Relaxed surfaces of Ta6Mo5Pt (Immm)

Miller indices refer to the conventional cell with roughly a = 4.6 Å, b = 6.4 Å, c = 13.7 Å. A slab's termination, or an adsorbate's site, needn't be the most stable one. Unless it was free, the lattice is the bulk crystal's, which may come from another functional.

A (001) slab (10 Mo, 2 Pt and 12 Ta atoms), relaxed in r2SCAN with the first 8 atoms held:
24
Lattice="4.5488 0 0 0 6.4207 0 0 0 26.3145" pbc="T T F"
Mo 0 0 11.989
Ta 2.274 1.58 11.96
Mo 0 3.21 12.046
Ta 2.274 4.841 11.96
Mo 2.274 0 14.268
Ta 0 1.555 14.268
Pt 2.274 3.21 14.268
Ta 0 4.866 14.268
Ta 2.274 1.664 7.542
Mo 0 3.21 7.51
Ta 2.274 4.757 7.542
Pt 0 0 7.567
Mo 2.274 0 9.67
Ta 0 1.637 9.738
Mo 2.274 3.21 9.721
Ta 0 4.784 9.738
Mo 0 0 16.547
Mo 0 3.21 16.508
Ta 2.274 1.584 16.574
Ta 2.274 4.836 16.574
Ta 0 1.62 18.715
Ta 0 4.801 18.715
Mo 2.274 0 18.821
Mo 2.274 3.21 18.766

A (100) slab (25 Mo, 5 Pt and 30 Ta atoms), relaxed in r2SCAN:
60
Lattice="6.4207 0 0 0 13.636 0 0 0 23.9976" pbc="T T F"
Ta 1.571 0 7.489
Ta 4.85 0 7.489
Mo 3.21 2.232 7.51
Mo 0 2.261 7.454
Ta 1.632 4.486 7.54
Ta 4.788 4.486 7.54
Mo 3.21 6.818 7.509
Ta 1.632 9.15 7.54
Ta 4.788 9.15 7.54
Mo 0 11.375 7.454
Mo 3.21 11.404 7.51
Pt 0 6.818 7.603
Mo 0 0 9.687
Pt 3.21 0 9.736
Ta 1.578 2.285 9.734
Ta 4.842 2.285 9.734
Mo 3.21 4.517 9.721
Mo 0 4.562 9.733
Ta 1.665 6.818 9.695
Ta 4.755 6.818 9.695
Mo 0 9.074 9.733
Mo 3.21 9.119 9.721
Ta 1.578 11.351 9.734
Ta 4.842 11.351 9.734
Ta 1.553 0 11.999
Ta 4.867 0 11.999
Mo 3.21 2.209 11.999
Mo 0 2.266 11.999
Ta 1.631 4.514 11.999
Ta 4.789 4.514 11.999
Pt 0 6.818 11.999
Mo 3.21 6.818 11.999
Ta 1.631 9.122 11.999
Ta 4.789 9.122 11.999
Mo 0 11.37 11.999
Mo 3.21 11.427 11.999
Mo 0 0 14.311
Pt 3.21 0 14.262
Ta 1.578 2.285 14.264
Ta 4.842 2.285 14.264
Mo 3.21 4.517 14.276
Mo 0 4.562 14.265
Ta 1.665 6.818 14.303
Ta 4.755 6.818 14.303
Mo 0 9.074 14.265
Mo 3.21 9.119 14.276
Ta 1.578 11.351 14.264
Ta 4.842 11.351 14.264
Pt 0 6.818 16.394
Ta 1.571 0 16.509
Ta 4.85 0 16.509
Mo 3.21 2.232 16.488
Mo 0 2.261 16.544
Ta 1.632 4.486 16.458
Ta 4.788 4.486 16.458
Mo 3.21 6.818 16.488
Ta 1.632 9.15 16.458
Ta 4.788 9.15 16.458
Mo 0 11.375 16.544
Mo 3.21 11.404 16.488

A (123) slab (25 Mo, 5 Pt and 30 Ta atoms), relaxed in r2SCAN:
60
Lattice="7.8717 0 0 -0.0101 11.1351 0 0 0 24.058" pbc="T T F"
Ta 2.02 2.79 7.537
Mo 4.603 3.705 7.505
Ta 7.222 4.665 7.54
Mo 1.98 5.546 7.537
Mo 7.201 7.418 7.497
Mo 4.551 9.294 7.516
Ta 4.634 0.967 7.553
Mo 7.249 1.881 7.581
Ta 4.585 6.507 7.574
Ta 1.944 8.297 7.57
Ta 7.153 10.205 7.564
Pt 1.96 11.13 7.628
Mo 5.9 0.004 9.748
Mo 3.248 1.883 9.736
Ta 5.881 2.785 9.749
Ta 0.668 6.518 9.722
Ta 5.879 8.367 9.717
Mo 0.636 9.254 9.746
Ta 0.628 0.905 9.782
Pt 0.667 3.71 9.774
Ta 3.315 4.653 9.762
Mo 5.952 5.57 9.768
Mo 3.278 7.415 9.757
Ta 3.291 10.192 9.772
Ta 4.571 0.947 11.99
Mo 7.215 1.858 12.029
Mo 4.588 3.723 12.037
Mo 1.915 5.575 12.011
Ta 4.548 6.479 12.037
Pt 7.21 7.425 12.029
Ta 1.999 8.372 12.021
Mo 4.632 9.276 12.046
Ta 7.226 10.238 11.988
Mo 1.96 11.128 12.021
Ta 1.987 2.769 12.068
Ta 7.193 4.612 12.07
Pt 5.891 0.005 14.284
Ta 0.676 0.93 14.309
Mo 3.309 1.832 14.322
Ta 5.93 2.81 14.276
Mo 0.658 3.711 14.31
Ta 3.256 4.658 14.286
Mo 5.912 5.597 14.312
Ta 0.669 6.484 14.341
Mo 3.269 7.436 14.301
Ta 5.879 8.333 14.336
Mo 0.595 9.28 14.29
Ta 3.232 10.198 14.296
Pt 4.587 3.721 16.43
Ta 4.538 0.925 16.521
Mo 7.181 1.835 16.477
Ta 1.924 2.748 16.505
Ta 7.266 4.645 16.494
Mo 1.996 5.557 16.542
Ta 4.603 6.554 16.488
Ta 1.963 8.343 16.484
Mo 4.567 9.305 16.521
Ta 7.197 10.186 16.518
Mo 1.954 0.01 16.553
Mo 7.218 7.432 16.561

A (011) slab (20 Mo, 4 Pt and 24 Ta atoms), relaxed in r2SCAN with the first 18 atoms held:
48
Lattice="7.8717 0 0 -2.6286 8.7096 0 0 0 26.5178" pbc="T T F"
Ta 4.604 3.765 11.293
Ta 3.29 8.12 11.293
Mo 0.644 0.194 11.818
Mo -0.67 4.549 11.818
Ta 3.253 0.982 12.254
Ta 1.938 5.337 12.254
Mo 5.852 1.766 12.805
Mo 4.538 6.121 12.805
Ta 0.607 2.559 13.259
Ta -0.707 6.914 13.259
Pt 3.271 3.363 13.751
Pt 1.956 7.718 13.751
Ta 5.934 4.167 14.243
Ta 4.62 8.522 14.243
Mo 2.004 0.605 14.697
Mo 0.689 4.96 14.697
Ta 4.603 1.389 15.249
Ta 3.289 5.744 15.249
Ta 4.674 6.173 7.684
Pt 0.7 2.577 8.217
Pt -0.642 6.933 8.197
Ta 3.311 3.4 8.549
Ta 1.988 7.706 8.521
Mo 5.848 4.176 8.869
Mo 4.562 8.477 8.871
Ta 2.011 0.598 9.422
Ta 0.654 4.955 9.406
Mo 4.575 1.38 9.835
Mo 3.276 5.746 9.86
Ta 7.162 2.159 10.386
Ta 5.863 6.523 10.425
Mo 0.682 7.327 10.846
Mo 1.994 2.985 10.85
Mo 7.204 2.177 15.679
Mo -1.968 6.531 15.68
Ta 1.923 2.956 16.185
Ta 0.639 7.322 16.235
Mo 4.591 3.769 16.643
Mo 3.306 8.118 16.69
Ta 0.673 0.187 17.112
Ta -0.633 4.578 17.126
Mo 3.313 1.025 17.627
Mo 2.001 5.337 17.638
Ta 5.965 1.801 17.962
Ta 4.663 6.158 17.971
Mo -0.621 6.948 18.42
Mo 0.695 2.575 18.458
Ta 3.267 3.373 18.807
